Relaxed structures from a DFT study of Ga on Mo's site at the 1/2⟨111⟩ screw dislocation in Mo (Im-3m)

They can include metastable forms and reference structures, such as a clean host or a free molecule. Learned potentials proposed many of the starting structures, and made any amorphous part.

The defect in the perfect supercell (GaMo215), relaxed in PBEsol with the first 36 atoms held:
216
Lattice="20.444 0 -0.9035 11.4997 19.9182 0 0 0 8.1315" pbc="T T T"
Mo 7.667 8.853 0
Mo 11.5 11.066 0
Mo 23 13.279 0
Mo 19.166 15.492 0
Mo 10.222 8.853 0.904
Mo 6.389 11.066 0.904
Mo 17.889 13.279 0.904
Mo 21.722 15.492 0.904
Mo 8.944 6.639 1.807
Mo 8.944 11.066 1.807
Mo 20.444 13.279 1.807
Mo 20.444 17.705 1.807
Mo 7.667 8.853 2.711
Mo 11.5 11.066 2.711
Mo 23 13.279 2.711
Mo 19.166 15.492 2.711
Mo 10.222 8.853 3.614
Mo 6.389 11.066 3.614
Mo 17.889 13.279 3.614
Mo 21.722 15.492 3.614
Mo 8.944 6.639 4.518
Mo 8.944 11.066 4.518
Mo 20.444 13.279 4.518
Mo 20.444 17.705 4.518
Mo 7.667 8.853 5.421
Mo 11.5 11.066 5.421
Mo 23 13.279 5.421
Mo 19.166 15.492 5.421
Mo 10.222 8.853 6.325
Mo 6.389 11.066 6.325
Mo 17.889 13.279 6.325
Mo 21.722 15.492 6.325
Mo 8.944 6.639 7.228
Mo 8.944 11.066 7.228
Mo 20.444 13.279 7.228
Mo 20.444 17.705 7.228
Mo 24.275 6.64 -0.904
Mo 7.665 0 0.001
Mo 15.33 -0.001 0.002
Mo 3.834 2.214 -0.004
Mo 11.505 2.213 -0.001
Ga 19.166 2.213 0
Mo 7.666 4.426 0.001
Mo 15.33 4.429 0.002
Mo 11.5 6.639 0
Mo 19.167 6.641 0.001
Mo 15.335 8.85 0.002
Mo 22.998 8.851 -0.002
Mo 19.167 11.064 0
Mo 7.666 13.28 0.001
Mo 15.335 13.276 0
Mo 11.499 15.496 0.001
Mo 26.834 15.494 0.003
Mo 15.33 17.706 0
Mo 23 17.707 0
Mo 2.558 -0.002 0.903
Mo 10.222 0.001 0.903
Mo 6.383 2.213 0.905
Mo 14.054 2.213 0.908
Mo 2.559 4.428 0.902
Mo 10.223 4.426 0.903
Mo 17.873 4.451 0.918
Mo 6.388 6.638 0.904
Mo 14.058 6.639 0.905
Mo 21.721 6.64 0.905
Mo 17.89 8.849 0.903
Mo 14.054 11.069 0.904
Mo 21.722 11.065 0.903
Mo 10.222 13.281 0.904
Mo 25.554 13.278 0.904
Mo 14.053 15.495 0.902
Mo 29.388 15.496 0.905
Mo 10.221 17.705 0.904
Mo 17.889 17.706 0.904
Mo 25.558 17.706 0.905
Mo 29.374 19.897 0.918
Mo 5.108 0.002 1.807
Mo 12.779 0.001 1.809
Mo 20.426 0.029 1.789
Mo 1.303 2.215 1.82
Mo 8.949 2.213 1.807
Mo 16.641 2.213 1.791
Mo 5.107 4.425 1.807
Mo 12.779 4.426 1.809
Mo 20.429 4.399 1.79
Mo 16.611 6.639 1.809
Mo 5.111 8.853 1.807
Mo 12.777 8.854 1.808
Mo 20.445 8.851 1.807
Mo 16.611 11.064 1.808
Mo 24.278 11.067 1.807
Mo 12.777 13.279 1.808
Mo 16.61 15.492 1.806
Mo 24.277 15.493 1.807
Mo 12.777 17.705 1.809
Mo 28.11 17.707 1.809
Mo 7.668 0.001 2.711
Mo 15.331 0.001 2.714
Mo 3.831 2.214 2.711
Mo 11.5 2.213 2.71
Mo 19.163 2.212 2.74
Mo 7.668 4.425 2.711
Mo 15.332 4.425 2.714
Mo 22.998 4.429 2.712
Mo 3.832 6.639 2.709
Mo 11.502 6.639 2.712
Mo 19.168 6.641 2.712
Mo 15.331 8.854 2.714
Mo 22.999 8.851 2.71
Mo 19.167 11.063 2.711
Mo 7.666 13.28 2.711
Mo 15.332 13.281 2.71
Mo 11.499 15.496 2.712
Mo 26.832 15.49 2.714
Mo 15.332 17.706 2.71
Mo 23.001 17.705 2.712
Mo 2.554 -0.001 3.615
Mo 10.221 -0.001 3.613
Mo 6.392 2.213 3.616
Mo 14.069 2.213 3.611
Mo 10.221 4.428 3.613
Mo 17.887 4.43 3.619
Mo 6.388 6.638 3.615
Mo 14.06 6.639 3.613
Mo 21.717 6.629 3.608
Mo 17.888 8.849 3.613
Mo 14.057 11.066 3.615
Mo 21.722 11.068 3.612
Mo 10.22 13.282 3.615
Mo 25.556 13.281 3.615
Mo 14.054 15.493 3.613
Mo 29.386 15.497 3.613
Mo 10.222 17.705 3.617
Mo 17.887 17.706 3.615
Mo 25.558 17.707 3.613
Mo 29.386 19.916 3.622
Mo 5.108 0.004 4.515
Mo 12.779 0.003 4.52
Mo 1.283 2.213 4.521
Mo 8.944 2.213 4.518
Mo 16.606 2.214 4.515
Mo 5.109 4.423 4.515
Mo 12.781 4.423 4.52
Mo 20.447 4.43 4.511
Mo 16.619 6.627 4.523
Mo 24.274 6.638 4.519
Mo 20.446 8.849 4.52
Mo 5.113 8.853 4.515
Mo 12.775 8.854 4.52
Mo 16.612 11.068 4.519
Mo 24.277 11.064 4.518
Mo 12.776 13.277 4.516
Mo 16.613 15.492 4.515
Mo 24.276 15.492 4.52
Mo 12.769 17.718 4.513
Mo 28.116 17.716 4.525
Mo 7.668 -0.001 5.422
Mo 3.819 2.214 5.425
Mo 11.496 2.213 5.42
Mo 19.17 2.216 5.393
Mo 7.667 4.428 5.423
Mo 15.334 4.428 5.421
Mo 11.501 6.639 5.421
Mo 19.166 6.641 5.419
Mo 15.334 8.853 5.422
Mo 23.001 8.855 5.418
Mo 19.168 11.063 5.42
Mo 7.666 13.278 5.423
Mo 15.332 13.279 5.42
Mo 11.5 15.496 5.423
Mo 26.834 15.494 5.423
Mo 15.328 17.706 5.423
Mo 23.001 17.706 5.421
Mo 11.501 19.915 5.417
Mo 26.834 19.916 5.421
Mo 2.556 0.002 6.322
Mo 10.22 0.002 6.324
Mo 17.904 0.029 6.343
Mo 6.388 2.213 6.325
Mo 14.058 2.213 6.325
Mo 21.691 2.214 6.342
Mo 2.557 4.426 6.322
Mo 10.221 4.425 6.325
Mo 17.906 4.398 6.343
Mo 6.387 6.639 6.324
Mo 14.056 6.639 6.325
Mo 21.723 6.638 6.324
Mo 17.889 8.849 6.324
Mo 14.056 11.064 6.325
Mo 21.723 11.065 6.324
Mo 10.221 13.282 6.325
Mo 25.555 13.278 6.325
Mo 14.057 15.491 6.322
Mo 10.22 17.705 6.324
Mo 17.886 17.705 6.324
Mo 25.557 17.706 6.326
Mo 5.109 0.001 7.227
Mo 12.781 0.001 7.229
Mo 8.939 2.213 7.229
Mo 16.585 2.213 7.216
Mo 5.109 4.426 7.227
Mo 12.781 4.425 7.228
Mo 20.458 4.449 7.214
Mo 16.611 6.641 7.227
Mo 20.445 8.849 7.227
Mo 5.112 8.852 7.228
Mo 12.779 8.853 7.229
Mo 16.611 11.066 7.228
Mo 24.279 11.067 7.228
Mo 12.777 13.281 7.228
Mo 8.944 15.495 7.229
Mo 16.611 15.491 7.228
Mo 24.278 15.492 7.229
Mo 12.777 17.706 7.227
Mo 28.111 17.706 7.228
Mo 11.515 19.894 8.118
